Relaxed structures: Fm-3m NbN(100) on Fm-3m CoSi2(111)

6 cells of NbN(100) on 5 of CoSi2(111), with [01-1] along [1-21]; the film is strained by +4.4% and +0.4% in the plane and −0.6% along its normal. The learned potential PET-MAD placed the film on the substrate, for up to three pairs of terminations. DFT then relaxed up to 6 Å on each side of the interface, with the rest of the substrate held and the rest of the film rigid, and the same atoms of each slab alone.

The interface (20 Co, 36 N, 36 Nb and 40 Si atoms), relaxed in r2SCAN+rVV10:
132
Lattice="0 6.5009 0 -9.3832 -3.2504 0 0 0 38.4" pbc="T T F"
Si -5.635 -1.083 7.438
Si -7.512 2.168 7.438
Si -3.759 2.168 7.438
Si -0.005 2.168 7.438
Si -1.882 5.418 7.438
Co -7.511 -0.002 8.055
Co -3.757 -0.002 8.055
Co -0.004 -0.002 8.055
Co -5.634 3.248 8.055
Co -1.881 3.249 8.055
Si -7.51 -2.167 8.832
Si -5.634 1.083 8.832
Si -1.881 1.083 8.832
Si -3.757 4.333 8.832
Si -0.004 4.333 8.832
Si -7.509 0.002 10.356
Si -3.756 0.002 10.356
Si -0.003 0.001 10.356
Si -5.633 3.252 10.356
Si -1.879 3.252 10.356
Co -7.513 -2.167 11.129
Co -5.636 1.084 11.129
Co -1.883 1.084 11.129
Co -3.76 4.334 11.129
Co -0.007 4.334 11.129
Si -5.633 -1.083 11.895
Si -7.51 2.168 11.895
Si -3.757 2.168 11.895
Si -0.004 2.168 11.895
Si -1.88 5.418 11.895
Si -7.506 -2.179 13.437
Si -5.623 1.071 13.431
Si -1.878 1.064 13.436
Si -3.746 4.316 13.435
Si -0.004 4.321 13.429
Co -5.615 -1.09 14.187
Co -7.505 2.147 14.174
Co -3.749 2.15 14.199
Co -0.007 2.161 14.187
Co -1.874 5.397 14.201
Si -9.381 3.245 14.943
Si -5.625 3.245 14.944
Si -7.502 -0.027 14.951
Si -3.74 -0.014 14.986
Si -1.881 3.233 14.988
Si -7.501 2.146 16.416
Si -5.611 -1.128 16.456
Si -0.005 2.123 16.459
Si -3.736 2.154 16.47
Si -1.879 5.403 16.471
Co -7.497 -0.078 17.28
Co -3.708 -0.036 17.337
Co -9.328 3.247 17.275
Co -5.675 3.245 17.275
Co -1.906 3.206 17.35
Si -9.364 1.111 17.692
Si -5.633 1.109 17.691
Si -7.502 -2.147 18.129
Si -1.748 1.07 18.076
Si -3.865 4.329 18.056
Nb -9.146 -0.105 19.896
Nb -5.861 -0.139 19.893
Nb -9.165 2.814 19.878
Nb -5.843 2.787 19.915
N -4.335 4.529 19.942
N -7.52 -1.953 19.972
N -1.261 1.298 19.976
Nb -3.093 -0.188 20.069
N -7.497 1.475 20.097
N -4.273 1.501 20.12
Nb -2.524 3.084 20.055
N -1.343 4.776 20.105
N -5.983 -0.363 22.094
N -9.016 -0.093 22.103
N -9.057 2.876 22.123
N -5.923 3.173 22.116
Nb -4.214 4.647 22.149
Nb -7.668 -1.877 22.167
N -2.76 -0.09 22.205
Nb -7.317 1.432 22.239
Nb -4.548 1.385 22.247
Nb -1.051 1.384 22.184
N -2.829 2.88 22.185
Nb -1.366 4.633 22.248
N -7.5 -1.632 24.327
Nb -9.282 -0.187 24.319
Nb -5.753 -0.199 24.315
Nb -3.049 -0.189 24.337
N -1.262 1.265 24.327
Nb -8.876 3.092 24.299
Nb -6.157 3.057 24.307
Nb -2.611 3.07 24.295
N -4.385 4.508 24.323
N -7.527 1.267 24.377
N -4.375 1.609 24.368
N -1.252 4.861 24.384
Nb -7.492 -1.854 26.482
N -9.056 -0.228 26.482
N -5.928 -0.228 26.482
N -2.8 -0.228 26.482
Nb -7.492 1.397 26.482
Nb -4.364 1.397 26.482
Nb -1.236 1.397 26.482
N -9.056 3.022 26.482
N -5.928 3.022 26.482
N -2.8 3.022 26.482
Nb -4.364 4.647 26.482
Nb -1.236 4.647 26.482
N -7.487 -1.842 28.633
N -7.487 1.408 28.633
N -4.359 1.408 28.633
N -1.232 1.408 28.633
N -4.359 4.659 28.633
N -1.232 4.659 28.633
Nb -9.052 -0.219 28.79
Nb -5.924 -0.219 28.79
Nb -2.796 -0.219 28.79
Nb -9.052 3.031 28.79
Nb -5.924 3.031 28.79
Nb -2.796 3.031 28.79
Nb -7.485 -1.847 30.707
Nb -7.485 1.404 30.707
Nb -4.357 1.404 30.707
Nb -1.23 1.404 30.707
Nb -4.357 4.654 30.707
Nb -1.23 4.654 30.707
N -9.046 -0.219 30.969
N -5.918 -0.219 30.969
N -2.79 -0.219 30.969
N -9.046 3.031 30.969
N -5.918 3.031 30.969
N -2.79 3.031 30.969

The strained slab of Fm-3m NbN(100) alone (36 N and 36 Nb atoms), relaxed in r2SCAN+rVV10:
72
Lattice="0 6.5009 0 -9.3832 -3.2504 0 0 0 25.6" pbc="T T F"
N -7.442 -1.894 7.17
N -7.533 1.299 7.176
N -4.358 1.601 7.17
N -4.429 4.773 7.167
N -1.199 1.413 7.329
N -1.292 4.725 7.353
Nb -8.924 -0.455 7.474
Nb -5.768 -0.091 7.455
Nb -2.882 -0.069 7.512
Nb -9.025 2.977 7.516
Nb -6.105 2.975 7.458
Nb -2.938 3.347 7.478
Nb -7.646 -1.801 9.46
N -5.971 -0.321 9.493
N -2.748 -0.054 9.542
N -9.067 -0.023 9.51
Nb -4.473 1.413 9.457
Nb -7.373 1.452 9.461
N -9.116 2.906 9.534
N -2.795 2.885 9.506
N -5.9 3.183 9.501
Nb -4.218 4.667 9.454
Nb -1.055 1.459 9.551
Nb -1.415 4.642 9.573
N -7.518 -1.609 11.645
N -4.386 4.536 11.644
Nb -9.254 -0.151 11.711
Nb -5.741 -0.181 11.719
Nb -3.024 -0.185 11.691
N -7.504 1.334 11.675
N -1.268 1.317 11.705
N -4.378 1.597 11.664
Nb -8.879 3.112 11.68
Nb -6.151 3.124 11.737
Nb -2.65 3.097 11.694
N -1.25 4.873 11.712
Nb -7.486 -1.853 13.844
N -9.05 -0.228 13.844
N -5.922 -0.228 13.844
N -2.794 -0.228 13.844
Nb -7.486 1.397 13.844
Nb -4.358 1.397 13.844
Nb -1.23 1.397 13.844
N -9.05 3.023 13.844
N -5.922 3.023 13.844
N -2.794 3.023 13.844
Nb -4.358 4.648 13.844
Nb -1.23 4.648 13.844
N -7.481 -1.841 15.995
N -7.481 1.409 15.995
N -4.354 1.409 15.995
N -1.226 1.409 15.995
N -4.354 4.659 15.995
N -1.226 4.659 15.995
Nb -9.046 -0.218 16.152
Nb -5.918 -0.218 16.152
Nb -2.791 -0.218 16.152
Nb -9.046 3.032 16.152
Nb -5.918 3.032 16.152
Nb -2.791 3.032 16.152
Nb -7.479 -1.846 18.069
Nb -7.479 1.404 18.069
Nb -4.352 1.404 18.069
Nb -1.224 1.405 18.069
Nb -4.352 4.655 18.069
Nb -1.224 4.655 18.069
N -9.04 -0.218 18.331
N -5.912 -0.218 18.331
N -2.785 -0.218 18.331
N -9.04 3.032 18.331
N -5.912 3.032 18.331
N -2.785 3.032 18.331
